Relaxed crystal structures

LiSrGaH6 (F-43m), relaxed in r2SCAN:
{"group": "F-43m", "cell": {"a": 7.367}, "sites": [["Li", "4a", 0, 0, 0], ["Sr", "4c", 0.25, 0.25, 0.25], ["Ga", "4b", 0.5, 0.5, 0.5], ["H", "24f", 0.2625, 0, 0]]}

Li4Ga3H12(BH4) (Pmm2), relaxed in r2SCAN:
{"group": "Pmm2", "cell": {"a": 6.095, "b": 6.331, "c": 6.574}, "sites": [["B", "1a", 0, 0, 0.185], ["Ga", "1b", 0, 0.5, 0.6717], ["Ga", "1c", 0.5, 0, 0.8191], ["Ga", "1d", 0.5, 0.5, 0.3271], ["Li", "1a", 0, 0, 0.5518], ["Li", "1b", 0, 0.5, 0.0994], ["Li", "1c", 0.5, 0, 0.3986], ["Li", "1d", 0.5, 0.5, 0.9096], ["H", "2g", 0, 0.1583, 0.0786], ["H", "2e", 0.165, 0, 0.2944], ["H", "2g", 0, 0.2997, 0.5337], ["H", "2f", 0.2009, 0.5, 0.8254], ["H", "2h", 0.5, 0.202, 0.9567], ["H", "2e", 0.2976, 0, 0.6647], ["H", "2h", 0.5, 0.2965, 0.462], ["H", "2f", 0.2982, 0.5, 0.1751]]}

Li4Ga3H12(BH4) (Cm), relaxed in r2SCAN:
{"group": "Cm", "cell": {"a": 9.111, "b": 12.145, "c": 4.569, "beta": 92.72}, "sites": [["Li", "2a", 0, 0, 0], ["Li", "2a", 0.4683, 0, 0.9609], ["Li", "4b", 0.0708, 0.2487, 0.8115], ["Ga", "2a", 0.6858, 0, 0.5602], ["Ga", "4b", 0.3619, 0.2512, 0.2312], ["B", "2a", 0.182, 0, 0.6254], ["H", "2a", 0.1423, 0, 0.3674], ["H", "2a", 0.3158, 0, 0.6447], ["H", "2a", 0.6557, 0, 0.2195], ["H", "2a", 0.8532, 0, 0.6509], ["H", "4b", 0.1031, 0.3989, 0.7035], ["H", "4b", 0.1348, 0.0826, 0.7464], ["H", "4b", 0.1919, 0.2526, 0.1624], ["H", "4b", 0.394, 0.2562, 0.5705], ["H", "4b", 0.4366, 0.1477, 0.0884], ["H", "4b", 0.4399, 0.351, 0.0735]]}

Li3Ga2H8(BH4) (P1), relaxed in r2SCAN:
{"group": "P1", "cell": {"a": 5.258, "b": 4.981, "c": 8.133, "alpha": 73.33, "beta": 110.81, "gamma": 88.87}, "sites": [["B", "1a", 0, 0, 0], ["Li", "1a", 0.5053, 0.0092, 0], ["Ga", "1a", 0.7274, 0.3825, 0.3256], ["Ga", "1a", 0.3092, 0.6331, 0.6979], ["Li", "1a", 0.2438, 0.0619, 0.2957], ["Li", "1a", 0.8177, 0.9448, 0.6978], ["H", "1a", 0.5153, 0.2386, 0.1903], ["H", "1a", 0.6704, 0.2864, 0.5111], ["H", "1a", 0.6709, 0.7125, 0.2444], ["H", "1a", 0.0342, 0.2791, 0.365], ["H", "1a", 0.4028, 0.7213, 0.8789], ["H", "1a", 0.4527, 0.8101, 0.5638], ["H", "1a", 0.4015, 0.3093, 0.7448], ["H", "1a", 0.9878, 0.718, 0.5959], ["H", "1a", 0.2042, 0.8515, 0.1239], ["H", "1a", 0.8957, 0.1604, 0.054], ["H", "1a", 0.057, 0.1437, 0.8722], ["H", "1a", 0.843, 0.8355, 0.9521]]}

Li3Ga2H8(BH4) (C2), relaxed in r2SCAN:
{"group": "I2", "cell": {"a": 5.19, "b": 5.03, "c": 14.975, "beta": 88.49}, "sites": [["B", "2a", 0, 0, 0], ["Li", "2a", 0, 0.4929, 0], ["Ga", "4c", 0.53, 0.429, 0.1624], ["Li", "4c", 0.1754, 0.9271, 0.1426], ["H", "4c", 0.1722, 0.1376, 0.0287], ["H", "4c", 0.9011, 0.8636, 0.0586], ["H", "4c", 0.5226, 0.5527, 0.2596], ["H", "4c", 0.3183, 0.5829, 0.105], ["H", "4c", 0.8055, 0.4655, 0.1189], ["H", "4c", 0.4636, 0.1237, 0.1674]]}

Li3Ga2H8(BH4) (P2/c), relaxed in r2SCAN:
{"group": "P2/n", "cell": {"a": 5.063, "b": 5.117, "c": 14.773, "beta": 88.66}, "sites": [["B", "2e", 0.75, 0.2519, 0.75], ["Li", "2e", 0.75, 0.7449, 0.75], ["Ga", "4g", 0.2807, 0.7011, 0.912], ["Li", "4g", 0.9441, 0.1766, 0.892], ["H", "4g", 0.9286, 0.3877, 0.7777], ["H", "4g", 0.6534, 0.1174, 0.8103], ["H", "4g", 0.2613, 0.8667, 0.0025], ["H", "4g", 0.0842, 0.8407, 0.8431], ["H", "4g", 0.5715, 0.707, 0.8729], ["H", "4g", 0.196, 0.4097, 0.9302]]}

Li4Ga3H12(BH4) (Cm), relaxed in r2SCAN:
{"group": "Cm", "cell": {"a": 9.183, "b": 11.684, "c": 4.672, "beta": 93.55}, "sites": [["Li", "2a", 0, 0, 0], ["Li", "2a", 0.4592, 0, 0.5952], ["Li", "4b", 0.0839, 0.237, 0.4725], ["Ga", "2a", 0.6799, 0, 0.1955], ["Ga", "4b", 0.377, 0.2609, 0.8798], ["B", "2a", 0.2079, 0, 0.3502], ["H", "2a", 0.2169, 0, 0.6114], ["H", "2a", 0.3267, 0, 0.2465], ["H", "2a", 0.6346, 0, 0.8676], ["H", "2a", 0.8501, 0, 0.2586], ["H", "4b", 0.1107, 0.3938, 0.3514], ["H", "4b", 0.1415, 0.0858, 0.2612], ["H", "4b", 0.2082, 0.2578, 0.8105], ["H", "4b", 0.4108, 0.2587, 0.2129], ["H", "4b", 0.4496, 0.3722, 0.7464], ["H", "4b", 0.4548, 0.1601, 0.7225]]}

Li4Ga3H12(BH4) (P2), relaxed in r2SCAN:
{"group": "P2", "cell": {"a": 5.342, "b": 5.153, "c": 10.082, "beta": 90.27}, "sites": [["B", "1a", 0, 0, 0], ["Li", "1a", 0, 0.4978, 0], ["Ga", "2e", 0.5221, 0.4681, 0.2255], ["Li", "2e", 0.1953, 0.932, 0.2117], ["Ga", "1b", 0, 0.0205, 0.5], ["Li", "1d", 0.5, 0.3887, 0.5], ["H", "2e", 0.1689, 0.1354, 0.0429], ["H", "2e", 0.9096, 0.8664, 0.0876], ["H", "2e", 0.5392, 0.6345, 0.3576], ["H", "2e", 0.3255, 0.6122, 0.1304], ["H", "2e", 0.7842, 0.438, 0.1592], ["H", "2e", 0.4131, 0.1941, 0.2661], ["H", "2e", 0.0686, 0.8397, 0.3788], ["H", "2e", 0.2249, 0.1989, 0.5434]]}

Li4Ga3H12(BH4) (Pm), relaxed in r2SCAN:
{"group": "Pm", "cell": {"a": 9.108, "b": 5.924, "c": 4.524, "beta": 90.48}, "sites": [["Li", "1a", 0, 0, 0], ["Li", "1a", 0.4413, 0, 0.6482], ["Li", "1b", 0.089, 0.5, 0.4965], ["Li", "1b", 0.5634, 0.5, 0.5492], ["Ga", "1a", 0.6703, 0, 0.2293], ["Ga", "1b", 0.348, 0.5, 0.9664], ["Ga", "1b", 0.8711, 0.5, 0.9321], ["B", "1a", 0.186, 0, 0.4007], ["H", "1a", 0.1848, 0, 0.6706], ["H", "1a", 0.3108, 0, 0.3043], ["H", "1a", 0.6316, 0, 0.8924], ["H", "1a", 0.8401, 0, 0.2925], ["H", "2c", 0.5933, 0.2078, 0.3907], ["H", "2c", 0.1226, 0.1687, 0.3061], ["H", "1b", 0.1818, 0.5, 0.8744], ["H", "1b", 0.7006, 0.5, 0.8807], ["H", "1b", 0.3628, 0.5, 0.3123], ["H", "1b", 0.9081, 0.5, 0.2725], ["H", "2c", 0.4307, 0.293, 0.8208], ["H", "2c", 0.9456, 0.2861, 0.78]]}

Li4Ga3H12(BH4) (P1), relaxed in r2SCAN:
{"group": "P1", "cell": {"a": 9.126, "b": 6.043, "c": 4.639, "alpha": 90.13, "beta": 95.56, "gamma": 88.23}, "sites": [["Li", "1a", 0, 0, 0], ["Li", "1a", 0.4693, 0.0389, 0.6177], ["Li", "1a", 0.0992, 0.3781, 0.5019], ["Li", "1a", 0.5812, 0.5287, 0.5008], ["Ga", "1a", 0.6957, 0.0257, 0.2236], ["Ga", "1a", 0.3732, 0.5426, 0.8874], ["Ga", "1a", 0.888, 0.5204, 0.9237], ["B", "1a", 0.2146, 0.0457, 0.3296], ["H", "1a", 0.2094, 0.084, 0.5884], ["H", "1a", 0.3407, 0.0294, 0.2652], ["H", "1a", 0.6537, 0.026, 0.8885], ["H", "1a", 0.8682, 0.0339, 0.297], ["H", "1a", 0.618, 0.2282, 0.3748], ["H", "1a", 0.6333, 0.8167, 0.3731], ["H", "1a", 0.1563, 0.1996, 0.1835], ["H", "1a", 0.1528, 0.8732, 0.2716], ["H", "1a", 0.2051, 0.5514, 0.7789], ["H", "1a", 0.7161, 0.5081, 0.862], ["H", "1a", 0.4004, 0.5362, 0.2249], ["H", "1a", 0.9365, 0.5126, 0.2598], ["H", "1a", 0.454, 0.3378, 0.7457], ["H", "1a", 0.4521, 0.7424, 0.7506], ["H", "1a", 0.9614, 0.3055, 0.7806], ["H", "1a", 0.9473, 0.7352, 0.7858]]}
